Relaxed structures: amorphous Al43Ba39Si18 oxynitride with 34% N

A learned potential made each cell by melting and quenching, and DFT then relaxed it at 0 K.

A cell of the glass, with its volume free (Al20Ba17N18O36Si8), relaxed in r2SCAN+rVV10:
99
Lattice="11.5701 0 0 0 11.5701 0 0 0 11.5701" pbc="T T T"
N 3.447 2.784 0.147
O 0.451 6.973 0.147
Al 7.192 5.898 0.25
Al 0.964 11.461 0.259
Si 11.514 5.477 0.6
N 0.78 1.672 0.762
N 5.953 7.431 0.8
Ba 10.084 8.793 0.758
N 1.271 4.515 0.945
Si 1.884 2.915 1.085
O 8.298 11.287 1.259
Ba 2.617 7.149 1.537
O 6.043 2.778 1.713
Al 4.349 3.403 1.666
Al 7.74 3.661 1.745
O 10.47 5.679 1.827
O 0.831 10.585 1.799
O 5.932 10.023 1.87
N 7.284 5.398 2.042
Si 6.349 8.464 2.075
N 4.273 5.117 2.328
Al 5.694 6.13 2.349
Ba 3.685 11.242 2.306
Ba 10.236 1.014 2.382
O 7.934 8.696 2.468
N 2.724 2.918 2.686
Al 7.664 10.531 2.717
O 8.668 2.945 3.081
O 11.233 8.637 3.087
Si 0.929 9.737 3.186
O 2.383 9.05 3.269
O 5.713 7.637 3.381
Ba 0.13 4.274 3.505
Al 3.262 4.614 3.73
Ba 8.871 6.369 3.816
N 9.071 10.778 4.02
O 2.006 5.754 4.12
O 6.6 10.977 4.263
Al 2.633 2.162 4.367
Al 10.375 9.586 4.409
Ba 6.297 2.369 4.54
N 2.96 0.405 4.647
N 0.36 10.516 4.595
O 0.762 2.038 4.753
N 3.826 3.45 5.056
Al 1.17 0.373 5.306
Si 7.951 11.002 5.253
O 9.999 8.244 5.436
Ba 1.438 7.692 5.717
Ba 9.86 2.557 6.005
Ba 5.495 8.952 5.978
O 7.937 0.921 6.058
O 8.23 4.705 6.114
Al 3.294 11.249 6.297
O 10.918 5.011 6.456
O 3.141 9.497 6.602
Si 3.846 3.791 6.724
N 8.002 10.044 6.688
O 4.921 11.537 6.857
Al 9.336 8.725 6.986
N 1.733 0.468 7.116
O 4.22 5.334 7.073
Al 9.348 5.474 7.25
N 2.347 3.405 7.414
Al 0.763 4.421 7.392
O 5.069 2.842 7.489
Al 8.061 0.079 7.689
N 8.774 7.165 7.807
Si 1.56 1.954 7.903
O 0.05 2.754 7.863
Ba 6.455 5.394 7.942
O 10.753 9.361 7.913
Al 5.24 1.136 8.068
O 1.226 5.902 8.162
O 9.534 0.308 8.574
O 6.867 0.84 8.706
O 9.135 4.526 8.837
Ba 2.245 9.995 9.135
Al 10.247 10.409 9.265
Ba 11.263 7.282 9.36
Al 8.088 7.79 9.432
O 1.759 1.759 9.519
O 6.323 8.078 9.476
O 4.422 0.905 9.601
Ba 2.854 5.049 9.937
O 8.839 9.366 9.871
Ba 10.668 2.082 10.213
Si 9.126 4.93 10.47
O 3.548 7.528 10.48
Al 3.066 1.351 10.622
Ba 6.104 2.835 10.562
O 5.764 5.503 10.604
Al 5.245 7.273 10.65
N 11.452 10.67 10.588
N 8.558 6.536 10.721
O 10.772 4.863 10.783
Ba 6.74 10.626 10.846
O 2.695 11.344 11.365
N 8.268 3.869 11.486

A cell of the glass, with its volume free (Al19Ba18N19O36Si9), relaxed in r2SCAN+rVV10:
101
Lattice="11.6295 0 0 0 11.6295 0 0 0 11.6295" pbc="T T T"
O 3.078 8.885 0.007
Al 0.056 6.285 0.056
O 4.154 11.327 0.291
N 9.339 9.287 0.542
N 6.197 5.183 0.698
Ba 0.746 0.413 0.826
Al 9.797 4.123 0.784
Ba 2.672 3.959 0.878
Si 7.573 6.235 0.976
O 3.545 6.445 1.126
Si 3.527 10.054 1.064
Si 8.283 10.501 1.154
O 9.24 0.214 1.366
Ba 6.057 1.058 1.409
N 8.978 5.627 1.611
O 0.382 6.835 1.666
Al 5.108 6.083 1.846
O 6.612 7.338 1.999
O 4.653 9.367 2.042
O 2.304 10.411 2.06
O 9.828 3.014 2.171
N 7.37 10.232 2.567
Al 9.749 1.325 2.663
Al 6.15 8.886 2.78
Ba 2.196 7.865 2.925
N 1.823 2.919 2.995
Ba 9.623 7.973 3.142
N 11.377 0.744 3.211
Ba 7.416 3.897 3.214
O 4.468 1.834 3.354
N 4.926 5.47 3.489
Ba 0.014 4.932 3.671
O 8.344 1.24 3.769
Si 0.79 1.837 3.901
Si 3.144 2.506 4.075
Al 7.871 11.163 4.151
O 5.564 8.349 4.419
Ba 4.054 10.952 4.405
O 7.708 6.414 4.514
O 2.164 1.119 4.64
Al 5.96 6.544 4.583
Al 3.795 5.203 4.941
O 9.129 10.207 4.898
O 2.243 6.098 4.977
N 11.522 7.719 5.134
O 0.108 2.652 5.155
O 6.508 11.3 5.218
Ba 11.625 10.494 5.257
N 3.521 3.45 5.425
O 7.607 4 5.811
O 10.154 5.09 5.762
Al 8.422 5.544 5.861
Al 1.512 7.386 5.983
N 4.911 6.284 6.085
Al 4.507 8.041 6.066
N 2.767 8.77 6.132
Ba 5.761 1.953 6.157
Ba 9.508 2.258 6.27
Al 10.681 6.703 6.402
O 3.603 0.074 6.898
O 8.965 6.87 7.02
Ba 7.769 9.605 7.022
Ba 1.661 2.005 7.111
O 5.156 9.126 7.288
Al 3.559 10.017 7.386
N 0.545 6.708 7.647
N 11.308 11.549 7.599
Ba 4.1 5.053 8.123
O 5.032 2.782 8.453
O 8.125 2.927 8.533
O 6.325 11.344 8.827
O 1.243 4.314 8.914
Si 10.719 0.51 9.027
Si 1.068 5.911 8.999
O 3.074 9.987 9.047
Ba 0.708 9.21 9.108
Ba 9.081 5.393 9.188
Al 6.533 3.118 9.266
N 10.924 2.192 9.368
O 6.456 4.871 9.399
N 8.922 0.464 9.514
Ba 3.806 0.819 9.582
O 9 9.057 9.606
Al 9.15 2.315 9.857
Si 7.26 0.31 9.987
Ba 5.469 9.245 10.045
O 4.576 6.756 10.24
Al 0.487 3.254 10.256
N 1.575 6.625 10.416
O 11.053 11.091 10.354
O 6.588 1.765 10.48
Al 9.331 10.547 10.582
Al 6.094 5.958 10.674
O 1.867 2.293 10.8
O 10.41 7.168 10.77
N 7.642 7.07 11.044
Si 9.056 8.088 10.971
O 8.815 3.416 11.137
Al 3.144 7.185 11.209
N 7.407 10.899 11.335
N 11.447 4.457 11.523

A cell of the glass, with its volume free (Al20Ba18N18O35Si7), relaxed in r2SCAN+rVV10:
98
Lattice="11.5248 0 0 0 11.5248 0 0 0 11.5248" pbc="T T T"
Si 7.262 7.994 0.202
Si 10.563 3.245 0.27
O 5.725 4.033 0.335
O 1.622 6.402 0.35
O 3.069 9.883 0.809
O 3.27 3.443 1.291
Ba 0.704 8.554 1.313
Ba 7.4 2.314 1.496
Si 8.692 9.418 1.505
Al 4.609 4.512 1.578
Al 8.213 6.335 1.681
N 10.005 3.294 1.85
O 9.998 6.053 1.924
N 7.666 8.079 1.92
O 8.033 10.909 1.918
O 10.108 9.436 2.249
Ba 1.217 4.715 2.335
Ba 3.071 0.856 2.389
Ba 10.745 0.6 2.452
Si 9.534 4.624 2.747
N 7.868 4.934 2.776
N 4.9 5.729 2.809
Ba 4.909 8.379 2.931
O 5.43 11.129 3.139
O 1.166 2.159 3.467
Al 7.128 10.959 3.466
Al 6.426 5.409 3.83
O 1.295 7.504 3.811
O 1.068 10.532 3.799
Ba 10.244 7.605 4.086
O 10.337 4.711 4.17
O 7.673 9.578 4.423
O 7.566 0.872 4.454
Al 1.727 8.992 4.61
O 6.892 7.023 4.848
N 6.248 4.029 4.995
O 3.404 9.164 5.007
Al 1.451 2.338 5.183
O 10.388 11.462 5.163
Si 0.429 10.989 5.314
O 3.253 2.634 5.388
Al 7.206 2.543 5.483
Ba 4.604 0.02 5.572
Si 7.569 8.392 5.554
Al 10.206 3.777 5.686
Al 8.838 0.556 5.784
O 1.424 0.639 5.864
Al 4.762 3.413 5.886
Ba 1.811 5.687 6.034
N 8.955 2.387 6.069
N 0.633 9.497 6.087
N 0.418 3.423 6.265
N 9.045 8.03 6.375
O 5.801 2.073 6.555
O 6.391 8.955 6.595
O 9.438 4.941 6.832
O 7.928 11.206 7.057
O 4.365 4.57 7.153
O 11.428 7.043 7.152
Al 10.871 8.779 7.162
Ba 6.763 5.771 7.276
Al 9.75 6.554 7.35
Ba 3.332 8.926 7.547
Si 6.751 10.185 7.725
Ba 2.416 1.559 8.202
N 5.286 10.885 8.177
Ba 10.122 2.819 8.429
O 2.763 6.521 8.398
Al 3.756 5.091 8.734
N 10.541 9.477 8.826
O 7.543 9.377 8.914
O 0.159 0.776 9.141
N 9.254 6.774 9.087
Ba 5.69 2.351 9.158
Al 9.063 8.555 9.469
N 2.999 3.738 9.626
O 7.484 4.367 9.585
O 5.145 5.829 9.594
O 2.046 10.019 9.58
Al 0.286 10.495 9.591
Ba 0.668 5.592 9.774
Ba 8.832 11.5 10.005
Al 8.733 5.51 10.203
Al 6.307 5.164 10.693
O 9.975 4.422 10.786
Ba 3.474 7.589 10.811
O 6.868 1.176 10.92
Al 0.465 1.25 10.907
Ba 5.328 10.783 10.867
N 2.628 1.099 11.034
O 10.084 1.776 11.209
Al 2.563 2.951 11.204
Al 2.176 10.87 11.2
N 8.573 9.084 11.293
N 7.575 6.307 11.444
N 0.7 3.07 11.486
O 5.731 8.381 11.518
N 0.325 10.986 11.463

A cell of the glass, with its volume free (Al19Ba18N19O36Si9), relaxed in r2SCAN+rVV10:
101
Lattice="11.7202 0 0 0 11.7202 0 0 0 11.7202" pbc="T T T"
O 0.63 9.568 0.037
O 9.173 2.8 0.255
Ba 10.928 7.634 0.736
O 6.81 0.532 0.862
Ba 4.692 2.621 1.202
Si 4.026 6.05 1.157
Al 3.882 9.477 1.207
O 2.489 1.001 1.289
O 2.856 4.953 1.334
O 3.625 7.655 1.421
Al 6.919 4.918 1.536
O 5.592 9.946 1.465
N 8.15 6.209 1.565
O 8.531 8.861 2.089
Si 6.122 11.361 2.087
O 5.341 5.637 2.164
Ba 0.34 10.449 2.373
Ba 8.785 1.548 2.457
O 7.046 3.426 2.481
Ba 10.185 4.873 2.534
Ba 1.465 3.012 2.617
Al 3.04 0.078 2.728
O 4.814 0.472 2.71
N 2.957 9.921 2.73
Si 8.247 7.395 2.781
N 0.75 7.821 2.758
Al 2.542 7.972 2.959
O 7.178 11.417 3.31
O 6.853 7.501 3.742
O 10.88 2.594 3.815
N 9.572 7.149 3.81
O 2.03 0.819 3.968
Al 5.47 6.449 4.009
N 3.692 7.027 4.087
O 3.321 3.721 4.177
Al 11.361 7.877 4.205
Ba 5.67 2.479 4.616
Ba 8.422 9.694 4.736
N 11.006 9.654 4.8
Al 3.47 5.36 4.899
O 9.304 4.546 5.204
Ba 4.296 9.606 5.229
Al 10.384 3.165 5.429
Al 9.775 6.234 5.371
N 5.349 5.271 5.548
N 11.563 6.536 5.511
Ba 0.028 0.168 5.56
O 4.903 0.497 6.189
O 9.5 1.891 6.231
Ba 2.357 2.519 6.228
O 0.068 3.706 6.413
N 2.658 5.325 6.566
Al 0.693 5.394 6.645
O 8.845 6.876 6.751
O 6.085 8.451 7.034
O 2.382 8.656 6.996
N 2.301 11.503 6.951
Ba 7.632 4.444 7.248
Al 4.489 5.274 7.271
Si 3.928 0.198 7.444
Ba 11.341 8.758 7.357
Al 7.737 7.946 7.517
Al 2.397 6.945 7.626
Si 2.428 10.069 7.914
O 8.533 9.408 7.955
N 0.779 6.292 8.304
O 3.941 1.535 8.405
N 4.122 6.818 8.39
N 4.071 10.479 8.381
N 5.358 4.197 8.517
Si 5.527 7.786 8.455
Ba 9.654 1.458 8.653
O 6.964 6.938 8.77
O 10.397 10.875 8.865
Al 5.203 2.454 9.23
N 1.398 9.892 9.19
Ba 10.14 6.278 9.297
Si 9.171 9.986 9.394
O 9.138 3.959 9.732
N 6.924 1.961 9.878
N 5.23 8.635 9.903
Si 4.512 10.17 10.007
O 9.513 8.632 10.241
O 0.008 2.569 10.348
Al 5.241 4.665 10.348
Al 3.87 7.378 10.261
O 8.111 10.901 10.26
Ba 1.9 0.716 10.477
Ba 1.786 4.797 10.452
O 5.319 11.458 10.498
O 4.227 3.147 10.603
O 2.15 7.597 10.592
Si 1.776 9.228 10.674
Al 6.892 0.355 10.772
Al 7.866 3.228 10.798
Al 10.458 3.557 10.991
N 3.289 9.933 11.218
N 4.537 6.045 11.255
O 6.665 4.34 11.51
O 11.1 5.066 11.599
Ba 7.239 8.291 11.642

A cell of the glass, with its volume free (Al20Ba17N18O36Si8), relaxed in r2SCAN+rVV10:
99
Lattice="11.5794 0 0 0 11.5794 0 0 0 11.5794" pbc="T T T"
N 5.109 3.729 0.158
Al 10.226 11.012 0.264
Ba 5.676 1.224 0.411
O 9.132 2.934 0.4
O 11.189 0.839 0.455
O 11.358 9.572 0.498
Al 10.893 2.518 0.687
O 4.133 10.497 0.811
O 0.487 5.828 1.113
Al 7.859 9.293 1.111
N 7.757 5.219 1.284
Si 9.196 6.187 1.284
Ba 1.917 7.924 1.263
Al 3.958 3.968 1.582
O 3.231 5.732 1.556
N 2.829 2.513 1.681
N 9.006 7.817 1.696
N 9.132 10.523 1.663
N 6.242 9.023 1.841
Al 10.324 9.116 1.903
Ba 5.682 6.515 2.043
Si 5.031 10.139 2.117
O 11.437 3.074 2.268
Al 0.031 4.889 2.542
Ba 8.573 1.303 2.848
N 9.866 5.474 2.789
O 5.705 11.478 2.755
Al 1.579 2.865 3
Al 8.059 4.793 3.063
O 3.87 9.519 3.172
Al 2.909 5.539 3.337
O 11.159 8.374 3.255
O 7.211 3.297 3.403
N 4.381 4.402 3.451
Al 9.877 7.136 3.641
N 1.354 4.671 3.769
Ba 4.309 1.538 4.006
O 2.892 7.244 4.009
N 7.071 5.772 4.293
Al 5.955 4.254 4.382
O 1.795 1.865 4.464
Si 3.467 8.692 4.529
Ba 7.233 9.742 4.513
O 10.073 1.53 4.804
O 7.345 0.657 5.145
Ba 0.365 11.499 5.114
N 9.667 6.801 5.368
O 4.826 8.479 5.415
O 2.448 9.568 5.428
O 9.307 10.476 5.707
Ba 10.25 3.945 5.758
Al 7.986 6.329 5.771
N 5.62 3.3 5.883
Ba 0.414 7.759 5.889
Al 9.016 0.783 6.016
Ba 2.675 3.885 6.168
Al 6.644 1.839 6.286
O 7.261 7.83 6.52
Al 5.449 7.503 6.724
O 8.262 2.192 6.93
O 4.799 5.904 6.949
O 5.438 0.878 7.213
O 7.503 5.233 7.202
Al 5.832 4.421 7.313
O 1.108 5.801 7.26
O 10.188 0.409 7.437
Al 9.815 10.281 7.382
Ba 3.94 10.52 7.709
O 11.087 9.208 7.772
O 0.923 3.437 8.179
Si 7.304 8.355 8.15
N 5.63 8.563 8.259
Si 0.25 4.924 8.382
N 10.16 4.955 8.366
O 8.217 9.797 8.361
Al 8.44 5.435 8.745
Al 5.487 1.514 8.877
N 5.31 3.448 8.858
Ba 3.058 6.729 8.906
O 8.165 7.24 8.959
Ba 9.547 2.166 9.174
N 6.935 0.538 9.692
O 3.978 0.877 9.684
O 0.817 5.701 9.814
Ba 10.558 8.019 9.856
Si 7.913 10.802 9.853
N 7.539 4.42 10.09
O 5.127 5.929 10.164
O 9.511 11.065 10.227
Ba 2.673 3.108 10.346
Si 5.746 4.399 10.296
O 2.618 8.832 10.299
Ba 5.159 8.478 10.835
O 7.553 9.577 10.918
O 0.123 3.404 11.044
Al 11.492 5.115 11.206
Ba 2.092 11.198 11.165
N 9.743 5.616 11.347
Si 8.443 4.408 11.507

A cell of the glass, with its volume free (Al19Ba18N19O36Si9), relaxed in r2SCAN+rVV10:
101
Lattice="11.9105 0 0 0 11.9105 0 0 0 11.9105" pbc="T T T"
N 10.994 3.397 0.018
O 7.132 7.087 0.229
N 2.975 3.389 0.329
O 5.663 9.125 0.265
N 10.693 11.263 0.276
Al 9.914 4.847 0.353
N 4.372 6.286 0.622
Al 0.535 10.714 0.581
N 11.037 6.388 0.869
Al 7.442 8.757 0.932
Al 3.349 4.93 1.121
N 9.46 8.852 1.328
O 6.425 2.361 1.376
N 0.409 9.033 1.493
Ba 3.981 1.221 1.555
Si 10.948 8.02 1.686
Ba 0.802 2.678 1.765
O 1.25 11.878 1.803
Ba 6.752 4.937 1.878
O 8.728 1.173 2.044
O 6.353 11.719 1.986
N 9.286 4.824 2.123
Si 7.141 1.248 2.322
Si 10.659 5.759 2.496
O 6.768 8.867 2.609
N 2.683 5.108 2.794
Ba 4.241 7.684 2.94
Ba 10.272 11.177 2.947
O 11.727 4.757 3.343
N 10.783 7.282 3.27
Al 6.169 10.43 3.255
Ba 1.811 10.132 3.554
O 4.51 10.269 3.877
N 4.362 2.977 3.974
Al 1.317 5.432 3.986
N 6.893 1.529 4.054
Si 3.629 4.517 4.135
Ba 9.32 3.341 4.258
Ba 8.624 8.447 4.392
N 7.328 10.736 4.643
Si 5.863 2.732 4.73
O 6.81 4.089 4.704
N 4.554 5.797 4.785
O 1.303 7.009 4.784
Al 11.637 7.835 4.826
O 9.383 0.749 4.931
O 11.692 9.578 4.871
Si 7.795 0.362 5.056
O 2.22 4.346 5.156
O 7.618 6.459 5.431
Al 6.138 5.505 5.542
O 10.568 7.265 6.112
O 5.639 2.475 6.352
O 10.616 4.031 6.389
Ba 3.031 2.183 6.454
Ba 5.379 10.689 6.558
O 7.45 0.602 6.676
Al 10.593 5.784 6.993
Ba 2.656 6.248 7.018
Al 7.914 6.511 7.153
Ba 9.895 1.375 7.361
O 6.116 5.817 7.384
O 0.72 2.306 7.518
O 4.447 8.394 7.524
Al 11.842 3.821 7.639
Al 6.653 1.847 7.715
O 0.322 5.514 7.675
O 7.394 8.066 7.851
N 9.149 5.688 8.124
Al 5.806 7.416 8.141
N 2.504 0.247 8.629
O 5.471 0.827 8.57
Ba 0.099 9.718 8.628
N 7.83 2.798 8.735
O 11.388 0.156 8.85
Al 0.923 1.116 8.856
O 2.294 8.064 9.047
N 3.629 3.122 9.141
Si 3.852 8.467 9.132
O 10.808 3.535 9.172
Al 8.983 4.163 9.154
Al 3.93 1.326 9.306
O 4.064 9.97 9.684
N 5.025 7.365 9.788
Ba 5.687 4.397 9.971
Ba 8.783 7.376 10.204
Al 2.823 11.155 10.165
O 0.956 2.21 10.312
O 1.106 4.655 10.338
Al 2.458 3.409 10.503
Si 11.831 3.532 10.523
O 10.643 8.972 10.64
O 3.861 0.502 10.933
O 8.786 4.758 10.859
Ba 6.125 11.166 10.877
O 1.54 10.416 11.048
Ba 9.341 1.377 11.435
Ba 1.284 7.34 11.401
O 8.228 9.928 11.413
Al 5.418 7.461 11.626
Si 9.864 9.846 11.836
